Relaxed structures: amorphous SiO2/HfO2 with an oxide layer of 50% Ac and 50% Pm

Each slab has the added oxide between SiO2 below and HfO2 above. Learned potentials melted, quenched and relaxed it. DFT then relaxed only its middle, for up to 12 steps.

A slab (Ac4Hf24O108Pm4Si24), relaxed in r2SCAN:
164
Lattice="10.5 0 0 0 10.5 0 0 0 30" pbc="T T F"
O 3.771 7.743 5.466
O 9.585 5.311 5.569
O 9.933 0.17 5.744
O 9.465 2.635 5.692
O 1.26 6.575 5.743
O 5.697 9.625 5.746
O 1.648 9.165 5.844
O 7.476 1.032 6.107
O 9.752 8.157 6.122
O 6.062 6.858 6.237
Si 2.315 7.725 6.162
Si 10.224 6.617 6.307
Si 5.131 8.196 6.253
O 4.958 1.707 6.443
Si 9.016 1.282 6.46
Si 9.757 3.975 6.497
Si 0.182 9.459 6.46
Si 6.038 0.501 6.569
O 5.662 4.224 6.811
O 0.708 3.971 7.215
Si 4.71 3.021 7.381
O 3.136 3.356 7.409
Si 5.891 5.716 7.411
O 8.655 4.036 7.686
O 2.402 7.455 7.772
O 4.741 8.423 7.824
O 9.818 6.382 7.879
O 0.458 9.829 8.036
O 6.136 0.165 8.129
O 9.345 1.273 8.081
Si 1.774 3.389 8.28
O 4.539 5.926 8.303
O 7.151 5.95 8.4
Si 8.667 5.42 8.52
Si 3.788 7.325 8.579
O 1.317 1.88 8.711
Si 0.189 0.711 8.869
O 5.104 2.772 8.925
O 1.885 4.449 9.498
Si 6.378 10.279 9.687
O 7.447 9.137 9.949
O 9.023 5.134 10.061
O 3.59 7.7 10.12
O 6.855 1.262 10.296
Si 5.883 2.55 10.339
O 10.363 0.435 10.435
O 2.245 9.981 10.416
O 4.914 9.972 10.387
O 6.806 3.829 10.791
Si 3.6 9.165 10.854
Si 2.08 4.392 11.085
Si 8.034 4.766 11.288
O 2.053 2.813 11.447
Si 0.94 10.118 11.377
O 3.458 5.103 11.537
O 4.856 2.257 11.586
O 0.821 5.08 11.905
Pm 8.361 8.446 11.855
O 0.276 8.744 11.87
O 7.69 6.109 12.067
O 8.942 3.807 12.357
O 3.413 8.94 12.431
O 7.036 10.054 12.614
O 1.289 0.602 12.655
Si 1.798 2.104 12.871
Si 4.125 5.309 13.037
Si 10.352 4.393 13.058
Si 4.781 2.448 13.201
Pm 8.111 1.312 13.34
O 4.986 6.619 13.253
O 5.124 4.038 13.398
O 0.645 3.042 13.588
O 3.21 2.177 13.708
Ac 1.64 7.461 13.666
O 2.864 5.191 14.041
O 9.406 10.147 13.993
O 5.778 1.57 14.093
Ac 5.271 9.161 14.088
O 10.041 5.441 14.203
O 7.864 8.058 14.238
Ac 7.093 5.672 14.595
Si 9.016 8.962 15.016
O 10.387 8.08 15.276
O 3.012 8.596 15.37
O 8.405 1.985 15.524
Pm 2.111 3.984 15.938
O 5.507 7.251 15.867
O 1.019 1.962 16.106
O 1.73 6.329 16.077
O 6.21 3.966 16.196
O 5.894 9.844 16.396
O 8.239 6.651 16.544
O 8.524 9.394 16.492
Hf 10.228 6.429 16.639
Hf 3.586 7.075 16.611
Pm 6.453 1.566 16.786
Hf 9.714 2.535 16.938
O 10.483 4.4 16.871
Hf 6.914 8.273 17.149
Ac 1.659 10.254 17.088
O 3.76 5.057 17.246
O 3.328 1.124 17.924
Hf 5.596 4.614 17.885
O 8.091 2.978 18.128
O 6.149 6.549 18.219
O 3.338 8.051 18.237
O 10.384 1.236 18.347
O 0.013 7.362 18.3
O 5.28 2.787 18.691
O 7.087 0.748 18.849
O 7.12 8.581 19.205
O 1.25 9.652 19.599
Hf 3.873 1.39 19.759
O 6.757 4.688 19.801
Hf 7.164 2.727 19.921
O 4.35 10.003 20.045
Hf 7.007 6.648 20.065
Hf 0.16 0.771 20.202
Hf 0.081 8.024 20.158
Hf 3.586 8.232 20.223
O 9.288 9.682 20.411
Hf 7.346 10.194 20.408
O 1.994 1.597 20.642
O 8.746 1.639 20.745
O 8.907 6.92 20.723
O 1.874 7.237 20.736
O 5.708 1.546 20.82
O 5.206 7.128 20.755
O 0.149 3.14 22.383
O 3.655 3.139 22.377
O 7.153 3.14 22.38
O 0.154 8.391 22.393
O 3.656 8.392 22.393
O 7.157 8.394 22.395
O 0.153 0.613 22.581
O 3.654 0.612 22.58
O 7.154 0.613 22.587
O 0.155 5.865 22.581
O 3.655 5.865 22.576
O 7.154 5.868 22.582
Hf 1.903 1.729 22.863
Hf 5.403 1.728 22.865
Hf 8.903 1.731 22.869
Hf 1.905 6.982 22.874
Hf 5.404 6.983 22.873
Hf 8.905 6.983 22.875
Hf 0.153 4.394 23.967
Hf 3.654 4.392 23.962
Hf 7.152 4.392 23.965
Hf 0.153 9.647 23.976
Hf 3.653 9.646 23.977
Hf 7.154 9.645 23.98
O 1.905 3.101 24.332
O 5.402 3.098 24.334
O 8.9 3.1 24.34
O 1.903 8.353 24.347
O 5.405 8.35 24.349
O 1.903 0.296 24.398
O 5.4 0.294 24.401
O 8.905 0.296 24.402
O 1.905 5.541 24.395
O 5.401 5.54 24.394
O 8.903 5.541 24.395
O 8.906 8.353 24.35

A slab (Ac4Hf24O108Pm4Si24), relaxed in r2SCAN:
164
Lattice="10.5 0 0 0 10.5 0 0 0 30" pbc="T T F"
O 0.125 0.099 5.344
O 0.422 7.996 5.401
O 8.546 9.056 5.647
O 2.744 9.601 5.55
O 8.246 1.367 5.768
Si 1.164 9.407 5.809
O 8.871 6.288 5.911
O 7.656 3.997 5.952
Si 9.131 0.048 6.05
Si 9.46 7.758 6.131
O 4.395 0.877 6.5
O 6.388 6.367 6.487
O 4.925 8.612 6.565
Si 7.702 5.45 6.687
Si 3.871 9.848 6.735
Si 7.792 2.586 6.758
O 3.899 6.18 7.208
Si 5.206 7.167 7.248
O 3.931 3.467 7.312
O 6.352 2.299 7.411
O 1.158 9.436 7.421
Si 4.771 2.083 7.543
O 9.299 10.493 7.68
O 9.624 7.905 7.767
O 8.867 2.793 7.969
Si 3.706 4.853 8.143
Si 10.282 9.322 8.227
O 7.91 5.144 8.292
O 3.472 9.816 8.323
O 2.251 5.004 8.842
O 5.641 7.363 8.813
O 4.45 1.598 9.057
Si 8.786 3.986 9.08
O 4.903 4.896 9.243
O 10.225 4.557 9.486
Si 4.014 0.139 9.63
O 10.397 9.269 9.826
Si 1.123 5.278 9.954
Si 5.126 6.306 10.047
O 0.923 6.876 9.98
O 7.888 3.431 10.283
O 5.425 10.163 10.31
O 7.791 0.633 10.469
Ac 7.684 8.23 10.574
O 2.959 0.07 10.84
O 3.837 6.733 10.845
Si 0.392 8.076 10.917
O 6.355 6.36 11.098
Si 8.009 2.118 11.209
Si 6.431 0.341 11.419
O 1.507 4.696 11.389
O 9.565 7.658 11.673
O 1.49 8.689 11.895
O 6.5 1.901 11.994
O 9.261 2.175 12.134
Si 2.716 9.682 12.223
O 6.73 9.665 12.439
O 2.321 2.602 12.718
Si 2.019 4.203 12.837
O 3.999 8.917 12.776
Pm 4.668 6.563 12.994
O 2.17 0.197 13.404
O 3.291 4.92 13.427
O 0.694 4.239 13.836
O 4.502 1.344 13.889
Si 2.92 1.609 13.893
O 6.525 4.94 13.912
Ac 10.219 1.805 14.218
O 9.095 6.293 14.313
O 6.66 7.433 14.341
Pm 6.332 2.676 14.502
Si 7.472 6.053 14.617
O 7.84 0.862 14.753
Si 10.297 5.222 14.841
O 1.062 6.515 14.802
Ac 5.383 9.502 14.769
O 9.068 3.878 15.011
O 3.813 7.385 15.166
O 2.212 2.078 15.26
Si 2.351 6.92 15.804
O 10.061 0.04 16.163
O 5.07 3.432 16.195
O 7.51 5.753 16.254
Ac 9.875 7.919 16.428
O 5.755 0.798 16.494
O 10.378 5.256 16.537
O 2.849 5.603 16.648
Hf 7.782 0.502 16.695
O 1.673 8.04 16.749
O 10.386 2.553 16.933
O 7.54 2.477 16.972
Pm 5.187 5.632 16.999
O 7.42 9.05 16.969
Pm 2.102 3.571 17.127
Hf 8.662 4.14 17.105
Si 0.052 1.006 17.395
Hf 5.549 2.383 17.875
O 1.5 0.83 18.031
O 6.794 4.339 18.297
O 9.277 0.664 18.381
O 4.145 3.916 18.37
O 5.609 7.416 18.611
O 8.96 7.817 18.789
O 4.037 0.979 18.856
O 6.747 0.355 19.047
Hf 7.122 8.807 18.998
O 9.257 4.121 19.081
O 1.838 3.969 19.469
Hf 2.044 0.644 19.965
O 5.655 2.673 20.152
Hf 7.29 4.208 20.223
Hf 3.827 4.032 20.312
O 0.465 9.695 20.26
Hf 5.095 0.515 20.437
Hf 9.322 0.726 20.414
O 0.439 1.907 20.465
Hf 0.159 4.205 20.462
O 5.592 5.406 20.482
O 0.449 6.154 20.469
Hf 4.766 7.204 20.475
Hf 10.025 7.863 20.469
O 5.759 9.03 20.585
O 8.411 9.345 20.841
O 3.244 9.725 20.806
O 8.269 2.406 20.921
O 3.193 5.972 20.862
O 3.128 2.186 20.956
O 8.261 5.801 20.965
O 4.385 0.619 22.521
O 9.637 0.621 22.533
O 4.385 4.126 22.526
O 9.636 4.123 22.534
O 4.384 7.619 22.523
O 9.637 7.617 22.533
O 1.858 0.619 22.719
O 7.109 0.62 22.723
O 1.855 4.123 22.713
O 7.11 4.121 22.723
O 1.855 7.617 22.719
O 7.109 7.621 22.725
Hf 2.974 2.372 23.001
Hf 8.227 2.37 23.014
Hf 2.975 5.87 23.006
Hf 8.227 5.872 23.017
Hf 2.973 9.368 23.003
Hf 8.225 9.371 23.015
Hf 0.392 0.619 24.114
Hf 5.635 0.619 24.108
Hf 0.393 4.12 24.115
Hf 5.639 4.121 24.111
Hf 0.39 7.618 24.117
Hf 5.634 7.62 24.111
O 1.539 2.372 24.53
O 4.342 2.371 24.475
O 6.783 2.37 24.535
O 9.597 2.37 24.488
O 1.539 5.865 24.537
O 4.341 5.879 24.484
O 6.782 5.869 24.539
O 9.594 5.876 24.494
O 1.54 9.367 24.536
O 4.342 9.372 24.476
O 6.783 9.371 24.539
O 9.598 9.372 24.486

A slab (Ac4Hf24O108Pm4Si24), relaxed in r2SCAN:
164
Lattice="10.5 0 0 0 10.5 0 0 0 30" pbc="T T F"
O 7.008 1.477 5.487
O 7.602 4.289 5.52
O 7.91 9.407 5.573
O 3.692 1.853 5.688
O 8.846 6.849 5.746
O 3.615 4.779 5.788
O 2.352 7.379 5.863
O 5.194 10.15 5.891
O 0.074 8.82 6.096
Si 6.789 10.482 6.132
O 2.514 9.981 6.189
Si 7.038 2.917 6.257
Si 9.007 8.393 6.298
Si 3.836 0.393 6.441
Si 3.943 3.288 6.442
Si 7.943 5.652 6.393
Si 2.973 6.073 6.61
Si 1.629 8.667 6.584
O 6.534 6.389 6.705
O 5.534 3.272 6.798
O 8.116 2.613 7.423
O 1.665 5.462 7.362
O 4.109 6.675 7.616
O 2.869 3.189 7.672
O 8.678 5.124 7.757
O 6.96 10.434 7.753
O 8.649 8.45 7.897
O 3.984 0.674 8.047
O 0.127 3.354 7.975
Si 5.672 6.67 8.036
Si 1.584 4.051 8.14
O 1.655 8.47 8.21
Si 9.042 3.619 8.271
O 6.181 8.06 8.732
Si 7.398 9.168 8.673
O 5.913 5.393 9.004
Si 3.922 0.242 9.633
O 1.669 4.442 9.751
Si 1.961 8.503 9.772
O 8.866 3.489 9.86
O 3.446 9.197 9.883
O 7.866 9.693 10.112
O 5.406 0.06 10.277
O 2.281 6.978 10.252
O 3.018 1.181 10.599
Si 5.916 5.323 10.62
O 0.878 9.287 10.596
Si 1.376 5.721 10.683
O 7.314 1.669 10.801
O 10.352 6.297 10.907
Si 6.844 0.17 10.998
Si 8.524 2.644 11.187
O 5.639 3.886 11.24
O 7.398 5.898 11.164
O 4.77 6.267 11.264
O 9.684 1.829 11.916
Si 2.844 1.099 12.268
O 1.514 5.43 12.346
Ac 4.888 8.412 12.277
Ac 9.968 9.885 12.311
O 8.11 3.631 12.405
O 6.896 9.979 12.425
Si 7.817 5.224 12.581
Si 0.087 6.383 12.566
O 3.628 10.285 12.824
O 3.29 2.484 12.944
Pm 4.291 4.487 12.919
O 1.375 0.811 12.962
O 9.291 5.626 13.216
O 0.278 7.795 13.229
O 6.656 5.491 13.646
O 4.015 6.488 14.139
Pm 9.752 2.664 14.216
O 10.085 0.593 14.934
O 5.582 8.451 14.9
O 7.68 2.947 15.049
O 4.691 3.657 15.137
Pm 2.082 0.377 15.171
O 4.519 0.565 15.377
Si 4.423 7.344 15.41
Hf 5.944 2.139 15.534
O 6.974 0.168 15.65
O 3.213 8.409 15.697
Si 5.572 9.88 15.768
O 0.085 4.106 15.998
Ac 7.167 5.201 16.009
O 8.925 6.76 16.09
O 1.537 6.528 16.338
Pm 2.742 4.353 16.396
O 1.759 2.225 16.614
O 1.084 9.303 16.573
O 4.877 6.401 16.683
Ac 9.083 9.577 16.731
Si 2.039 8.025 16.788
Hf 10.262 5.888 17.185
O 5.274 9.384 17.248
O 6.02 2.761 17.35
Hf 0.248 2.806 17.906
O 9.52 1.214 18.223
O 9.205 4.331 18.203
O 2.782 7.844 18.195
O 10.187 7.654 18.273
O 1.299 4.636 18.354
O 3.881 4.406 18.467
O 7.186 6.015 18.476
O 3.994 0.948 18.743
Hf 5.292 6.054 18.833
O 7.546 9.858 18.762
Hf 5.57 9.913 19.088
Hf 5.163 2.68 19.169
O 5.16 7.932 19.476
O 1.351 2.37 19.588
Hf 8.417 0.846 19.936
O 6.401 1.284 19.867
O 6.16 4.291 19.888
Hf 8.162 4.674 19.962
Hf 2.445 4.585 20.051
Hf 3.083 7.991 20.136
O 1.556 9.471 20.058
Hf 2.532 0.835 20.155
Hf 10.431 7.942 20.165
O 1.487 6.584 20.314
O 8.928 2.814 20.51
O 3.928 6.023 20.524
O 3.689 2.805 20.631
O 9.241 6.268 20.618
O 9.418 9.724 20.648
O 4.042 9.821 20.664
O 2.663 1.001 22.275
O 7.912 0.984 22.274
O 2.663 4.495 22.268
O 7.912 4.485 22.269
O 2.662 8.003 22.271
O 7.912 7.988 22.272
O 5.192 0.992 22.467
O 10.442 0.994 22.47
O 5.192 4.492 22.464
O 10.442 4.492 22.47
O 5.192 7.995 22.466
O 10.44 7.997 22.471
Hf 4.08 6.244 22.75
Hf 4.076 2.743 22.753
Hf 9.328 2.741 22.756
Hf 9.33 6.241 22.755
Hf 4.075 9.744 22.757
Hf 9.326 9.744 22.759
Hf 1.412 0.997 23.861
Hf 6.661 0.987 23.859
Hf 1.417 4.495 23.856
Hf 6.665 4.487 23.854
Hf 1.414 7.998 23.858
Hf 6.663 7.988 23.857
O 7.957 2.736 24.227
O 2.71 2.75 24.23
O 2.713 6.247 24.222
O 7.962 6.232 24.227
O 2.708 9.748 24.232
O 7.957 9.733 24.233
O 0.267 2.747 24.286
O 5.516 2.74 24.281
O 0.272 6.246 24.281
O 5.519 6.241 24.278
O 0.265 9.749 24.288
O 5.515 9.74 24.285

A slab (Ac4Hf24O108Pm4Si24), relaxed in r2SCAN:
164
Lattice="10.5 0 0 0 10.5 0 0 0 30" pbc="T T F"
O 0.666 5.363 5.484
O 9.705 2.914 5.566
O 4.953 0.424 5.924
O 2.442 7.147 5.853
O 10.183 0.298 5.993
O 7.594 1.298 6.004
O 0.193 8.203 6.09
O 2.316 9.972 6.09
Si 9.18 1.547 6.342
Si 10.303 4.247 6.299
O 4.221 5.457 6.332
Si 0.956 6.766 6.307
O 5.508 2.968 6.459
Si 6.073 1.426 6.606
O 6.653 5.391 6.597
O 4.506 8.368 6.552
Si 0.749 9.684 6.556
Si 3.874 9.891 6.627
O 9.153 5.271 6.758
Si 3.725 6.947 6.789
Si 5.353 4.503 6.976
O 0.578 3.699 7.62
Si 7.882 5.614 7.603
O 9.308 1.839 7.941
O 0.909 6.389 7.906
O 6.154 0.969 8.172
O 0.769 9.697 8.189
O 3.804 10.355 8.191
O 7.91 7.113 8.253
O 3.369 6.848 8.386
O 5.13 4.514 8.598
Si 10.492 2.656 8.716
O 7.689 4.542 8.824
Si 4.909 0.551 9.141
O 1.204 1.643 9.094
Si 2.011 6.292 9.092
Si 0.756 8.917 9.615
Si 6.282 4.319 9.74
Si 8.6 7.39 9.747
O 9.68 8.588 9.789
O 2.297 4.934 9.85
O 10.046 3.508 10.043
O 1.521 7.535 10.021
O 3.745 1.443 10.118
O 5.491 9.934 10.111
Si 1.957 1.071 10.424
O 5.817 2.84 10.4
O 9.38 6.085 10.41
O 1.557 9.994 10.549
O 7.322 7.894 10.61
O 6.277 5.316 10.94
Si 9.963 4.726 11.121
Si 6.596 9.299 11.114
O 7.796 10.351 11.195
Si 4.537 2.468 11.366
Si 2.5 4.923 11.473
O 3.544 3.714 11.737
O 1.79 1.631 11.878
O 0.917 4.847 11.918
O 8.41 2.102 12.068
O 3.16 6.244 12.101
O 9.003 4.535 12.443
Si 8.433 0.522 12.531
O 5.907 8.879 12.476
O 4.832 1.607 12.634
Ac 6.746 6.512 12.909
O 9.807 10.281 12.939
Si 8.313 3.242 13.234
O 3.024 8.723 13.283
Si 3.309 7.158 13.475
Pm 1.513 10.463 13.543
O 7.523 0.399 13.849
O 8.775 7.289 13.868
O 7.006 3.891 13.954
O 4.698 6.771 14.21
Pm 5.272 10.457 14.225
O 9.103 2.726 14.534
O 2.163 6.473 14.476
Ac 10.085 5.628 14.991
Pm 8.854 9.229 15.013
O 3.046 0.756 15.127
O 6.587 8.923 15.344
Ac 3.574 3.17 15.435
O 0.637 8.344 15.42
O 0.283 0.501 15.542
O 1.175 3.441 15.583
O 5.62 1.868 15.686
Si 1.888 7.42 15.834
Hf 7.117 3.062 15.998
Hf 10.227 2.292 16.223
O 3.156 8.299 16.243
O 5.75 4.673 16.404
O 8.945 4.03 16.59
Ac 5.525 7.481 16.618
O 8.668 6.615 16.732
O 8.307 1.303 16.869
O 1.474 6.287 16.92
Pm 2.025 10.319 17.042
O 3.465 4.024 17.795
O 0.17 1.712 18.165
O 7.069 3.575 18.196
Hf 8.598 5.346 18.184
O 7.478 9.213 18.23
O 0.06 9.403 18.236
Hf 8.942 0.157 18.413
O 2.933 1.338 18.476
O 0.072 4.539 18.472
Hf 5.262 4.694 18.459
O 3.834 9.326 18.504
Hf 2.005 5.174 18.604
O 4.017 6.32 18.777
O 6.699 6.314 18.771
O 9.165 6.892 19.515
Hf 3.936 0.434 19.742
O 5.731 1.172 19.654
O 1.714 6.873 19.723
Hf 10.495 2.971 19.793
Hf 7.347 8.031 19.785
Hf 0.167 8.19 19.832
O 8.791 1.471 19.887
Hf 3.55 7.917 19.888
Hf 7.077 2.568 19.96
O 1.76 3.934 20.268
O 5.559 3.99 20.315
O 8.811 4.005 20.307
O 5.424 8.822 20.386
O 8.947 9.3 20.368
O 2.065 9.374 20.378
O 0.178 2.731 21.996
O 3.681 2.728 21.991
O 7.18 2.732 21.99
O 0.187 7.982 21.977
O 3.681 7.98 21.988
O 7.18 7.982 21.981
O 0.185 0.011 22.174
O 3.686 0.007 22.187
O 7.183 0.01 22.181
O 0.186 5.256 22.18
O 3.684 5.256 22.181
O 7.184 5.26 22.179
Hf 1.935 4.141 22.474
Hf 5.434 4.142 22.47
Hf 8.933 4.144 22.475
Hf 1.933 9.393 22.466
Hf 5.434 9.394 22.472
Hf 8.934 9.397 22.46
Hf 0.183 1.476 23.576
Hf 3.685 1.479 23.576
Hf 7.184 1.481 23.574
Hf 0.187 6.733 23.564
Hf 3.685 6.727 23.571
Hf 7.185 6.732 23.566
O 5.432 2.773 23.945
O 1.928 8.025 23.941
O 5.437 8.022 23.944
O 8.935 8.028 23.931
O 1.93 0.331 23.995
O 5.437 0.331 24.002
O 8.936 0.333 23.992
O 1.933 2.773 23.95
O 8.927 2.777 23.952
O 1.936 5.583 23.996
O 5.435 5.581 23.994
O 8.936 5.587 23.994

A slab (Ac4Hf24O108Pm4Si24), relaxed in r2SCAN:
164
Lattice="10.5 0 0 0 10.5 0 0 0 30" pbc="T T F"
O 9.567 7.525 5.304
O 6.724 8.22 5.283
O 1.742 6.793 5.76
O 4.538 7.1 5.804
Si 8.147 7.855 6.072
Si 5.357 8.448 6.221
Si 0.199 6.823 6.282
O 7.968 3.675 6.453
O 10.166 5.298 6.532
Si 3.17 6.574 6.532
O 4.016 9.436 6.563
O 6.979 1.038 6.745
O 5.403 3.307 6.733
O 3.407 5.007 6.784
O 7.877 6.436 6.917
O 8.493 9.266 6.854
Si 6.842 2.643 7.081
Si 8.683 5.002 7.138
O 6.141 8.973 7.578
Si 7.304 10.127 7.566
Si 4.506 4.257 7.699
O 0.11 7.643 7.684
O 3.148 7.397 7.937
Si 3.329 9.028 8.012
O 1.824 9.548 8.261
O 5.345 5.358 8.613
O 6.963 2.756 8.691
O 3.683 3.305 8.711
O 8.854 4.557 8.712
Si 0.592 8.653 8.848
O 7.638 0.006 9.092
O 9.391 1.949 9.338
O 4.172 9.455 9.328
O 10.077 9.801 9.332
Si 8.364 3.166 9.416
Si 9.046 0.423 9.803
O 1.651 4.888 9.96
O 0.779 7.52 10.012
Si 3.083 4.053 10.107
Si 5.5 5.845 10.199
Si 0.753 6.064 10.711
O 5.412 7.389 10.674
O 2.698 0.525 10.774
O 4.14 5.128 10.751
O 6.97 5.509 10.81
Si 3.619 9.685 10.849
O 8.268 3.399 11.003
O 9.717 5.641 11.06
O 2.999 3.02 11.345
O 9.001 0.495 11.396
Si 8.311 4.932 11.517
O 2.664 8.548 11.495
O 7.479 8.958 11.454
O 4.942 9.654 11.801
Si 2.238 1.653 11.852
Si 6.023 8.354 11.866
O 0.781 2.145 12.223
O 1.465 6.29 12.175
Si 8.133 10.111 12.44
Si 2.215 7.67 12.784
O 8.319 4.784 13.127
O 2.947 1.002 13.215
O 5.125 4.208 13.218
O 7.131 0.499 13.277
O 6.182 7.92 13.394
O 9.211 9.314 13.414
Pm 3.125 4.801 13.631
O 3.375 7.04 13.648
O 1.148 8.528 13.66
Pm 10.201 3.191 14.018
Hf 6.624 3.578 14.275
Si 0.022 9.462 14.362
O 0.607 0.481 14.53
Ac 5.246 10.082 14.548
Si 2.126 1.124 14.634
O 1.902 2.715 14.876
Ac 8.627 6.677 15.012
O 8.396 2.732 15.121
O 0.315 5.191 15.099
O 5.579 2.333 15.406
O 6.797 5.121 15.456
O 3.056 0.434 15.738
O 10.022 8.9 15.786
O 3.164 5.18 15.942
O 4.567 8.47 16.246
O 6.838 10.302 16.465
Pm 5.154 6.325 16.553
O 7.183 7.604 16.685
Hf 1.353 5.745 16.783
O 1.753 7.754 16.877
Ac 3.485 2.729 17.056
Ac 7.224 2.151 17.235
O 9.902 6.543 17.382
Si 7.012 9.027 17.425
Hf 0.043 8.361 17.715
Pm 3.512 9.553 17.842
O 5.468 4 17.889
O 1.57 4.085 17.977
O 8.537 9.292 18.129
O 2.043 1.132 18.229
O 5.014 1.022 18.278
O 5.875 8.94 18.627
O 5.12 6.335 18.87
O 1.724 6.316 19.012
O 1.451 9.307 19.127
O 8.635 1.294 19.193
O 8.654 4.401 19.314
O 3.69 3.016 19.834
Hf 5.233 4.459 19.777
Hf 1.736 4.393 19.921
O 10.039 7.931 19.865
Hf 1.541 0.898 20.031
Hf 8.769 6.293 20.142
Hf 8.566 9.787 20.083
Hf 5.145 1.355 20.189
O 6.54 2.879 20.238
Hf 5.535 7.623 20.238
O 3.623 8.258 20.224
O 0.45 2.739 20.264
O 7.556 8.001 20.331
Hf 8.847 2.788 20.388
Hf 1.741 7.675 20.366
O 3.398 0.383 20.732
O 10.321 0.046 20.807
O 6.801 0.114 20.773
O 3.4 5.34 20.78
O 0.046 5.445 20.81
O 6.775 5.641 20.758
O 1.668 1.539 22.378
O 5.18 1.541 22.375
O 8.673 1.546 22.375
O 1.677 6.789 22.37
O 5.172 6.791 22.372
O 8.672 6.794 22.369
O 1.674 4.26 22.566
O 5.173 4.262 22.562
O 8.673 4.267 22.57
O 1.671 9.512 22.567
O 5.173 9.513 22.571
O 8.672 9.517 22.566
Hf 3.422 0.126 22.858
Hf 6.922 0.132 22.86
Hf 10.422 0.132 22.859
Hf 3.423 5.378 22.853
Hf 6.922 5.38 22.852
Hf 10.424 5.378 22.853
Hf 1.672 2.793 23.96
Hf 5.174 2.794 23.957
Hf 8.673 2.794 23.961
Hf 1.671 8.039 23.956
Hf 5.172 8.041 23.959
Hf 8.671 8.044 23.954
O 3.425 1.497 24.327
O 6.927 1.499 24.335
O 10.42 1.498 24.336
O 3.423 6.745 24.328
O 6.921 6.748 24.327
O 10.425 6.748 24.324
O 3.423 3.939 24.383
O 6.92 3.942 24.381
O 10.424 3.941 24.384
O 3.419 9.188 24.386
O 6.923 9.19 24.384
O 10.421 9.189 24.383

A slab (Ac4Hf24O108Pm4Si24), relaxed in r2SCAN:
164
Lattice="10.5 0 0 0 10.5 0 0 0 30" pbc="T T F"
O 8.241 4.316 5.402
O 5.349 4.508 5.535
O 0.232 5.026 5.522
O 10.277 2.437 5.924
O 2.716 5.594 5.936
O 0.695 7.567 5.992
Si 9.689 3.949 6.108
Si 6.854 4.629 6.217
O 0.072 10.287 6.17
Si 1.188 6.043 6.339
O 8.18 1.117 6.364
O 2.595 9.152 6.351
Si 3.985 4.705 6.461
O 5.634 1.477 6.584
Si 9.772 1.103 6.722
O 3.477 3.138 6.699
O 6.851 6.189 6.727
Si 0.996 9.025 6.659
O 5.046 8.304 7.164
Si 7.044 1.832 7.279
Si 4.295 1.884 7.396
O 6.988 3.467 7.369
Si 3.743 9.258 7.5
O 3.729 0.395 7.714
O 9.613 4.097 7.735
O 4.532 5.652 7.711
Si 5.669 6.847 7.666
O 0.929 5.877 7.95
O 0.747 9.041 8.269
O 9.845 1.242 8.374
O 7.288 1.22 8.775
O 4.702 2.615 8.781
Si 10.188 5.199 8.774
O 3.22 8.6 8.893
O 8.946 6.193 9.058
O 6.398 7.083 9.091
Si 8.737 0.79 9.48
Si 1.754 9.144 9.555
O 1.775 0.246 9.837
O 2.57 3.715 9.818
O 8.531 9.739 9.777
Si 7.628 6.3 9.919
O 0.103 4.473 10.127
Si 3.968 2.994 10.171
O 7.139 4.818 10.259
Pm 6.417 9.43 10.358
O 8.842 1.68 10.827
O 3.645 1.616 10.99
Si 1.38 3.924 10.956
O 1.498 8.468 11.006
O 4.832 3.971 11.109
Si 2.114 1.078 11.172
O 7.826 7.204 11.238
O 1.166 2.353 11.497
Si 6.341 4.338 11.585
O 6.649 0.498 11.816
Si 7.766 1.63 12.066
O 1.788 4.85 12.137
O 5.678 8.23 12.069
O 7.052 3.081 12.213
O 2.002 0.107 12.461
O 6.128 5.646 12.539
Si 6.808 7.177 12.565
Si 1.843 8.931 12.601
O 3.167 8.288 13.163
O 8.575 1.377 13.432
Ac 3.523 5.635 13.548
O 0.61 8.689 13.643
O 7.366 7.697 13.937
O 8.304 5.023 14.153
Pm 1.791 2.034 14.374
O 3.623 3.392 14.407
Ac 5.337 9.469 14.49
O 0.227 3.672 14.769
Si 7.857 1.339 14.91
O 6.255 1.39 14.875
Si 9.214 4.109 15.055
O 3.644 0.519 15.18
O 4.954 7.039 15.239
Si 0.587 9.09 15.244
O 0.84 0.165 15.451
O 8.424 2.708 15.625
O 8.289 10.491 15.638
O 2.48 5.803 15.659
Pm 7.392 6.439 15.883
O 1.923 8.548 16.125
Pm 4.665 2.596 16.222
O 9.969 8.353 16.168
O 9.171 4.851 16.548
O 2.159 2.237 16.634
Hf 3.49 7.2 16.618
Hf 2.667 0.129 16.936
O 6.441 4.535 17.01
O 6.926 8.419 17.059
Ac 1.161 4.451 17.22
O 4.239 9.07 17.26
Hf 8.052 10.014 17.583
Hf 8.023 3.378 17.72
O 7.479 1.466 17.894
Hf 0.542 8.142 17.985
O 3.938 1.128 18.105
O 4.665 6.57 18.117
O 4.152 3.726 18.277
O 2.083 6.765 18.253
O 1.558 9.906 18.442
O 9.848 3.162 18.517
O 9.718 6.783 18.544
O 9.681 9.715 18.63
Hf 5.582 8.362 18.759
Hf 5.51 4.97 19.061
O 6.801 9.819 19.249
Hf 3.208 2.351 19.525
O 7.059 3.722 19.473
O 6.832 6.737 19.463
O 1.768 3.959 19.602
O 1.472 1.44 20.158
Hf 8.698 6.738 20.237
Hf 2.849 6.908 20.239
Hf 0.431 10.139 20.243
Hf 0.12 3.137 20.318
O 1.342 8.254 20.283
O 4.27 8.234 20.398
Ac 6.924 1.378 20.506
O 4.221 5.258 20.613
O 9.533 1.355 20.756
O 4.513 1.664 20.767
O 9.607 4.954 20.765
O 9.356 8.506 20.824
O 2.839 3.226 22.388
O 8.089 3.22 22.389
O 2.838 6.721 22.388
O 8.088 6.723 22.388
O 2.837 10.22 22.387
O 8.087 10.222 22.389
O 0.119 3.221 22.584
O 5.367 3.221 22.586
O 0.117 6.717 22.585
O 5.367 6.723 22.583
O 0.115 10.219 22.585
O 5.368 10.222 22.585
Hf 4.255 1.47 22.869
Hf 9.504 1.471 22.871
Hf 4.253 4.972 22.871
Hf 9.503 4.968 22.871
Hf 4.253 8.472 22.87
Hf 9.502 8.468 22.87
Hf 1.591 3.22 23.974
Hf 6.841 3.22 23.975
Hf 1.591 6.718 23.974
Hf 6.839 6.721 23.973
Hf 1.59 10.219 23.972
Hf 6.841 10.221 23.976
O 2.887 1.472 24.34
O 8.138 1.474 24.346
O 2.887 4.974 24.347
O 8.135 4.972 24.343
O 2.888 8.47 24.345
O 8.139 8.471 24.347
O 0.446 1.471 24.397
O 5.695 1.47 24.4
O 0.444 4.969 24.401
O 5.694 4.972 24.398
O 0.446 8.469 24.395
O 5.696 8.473 24.397
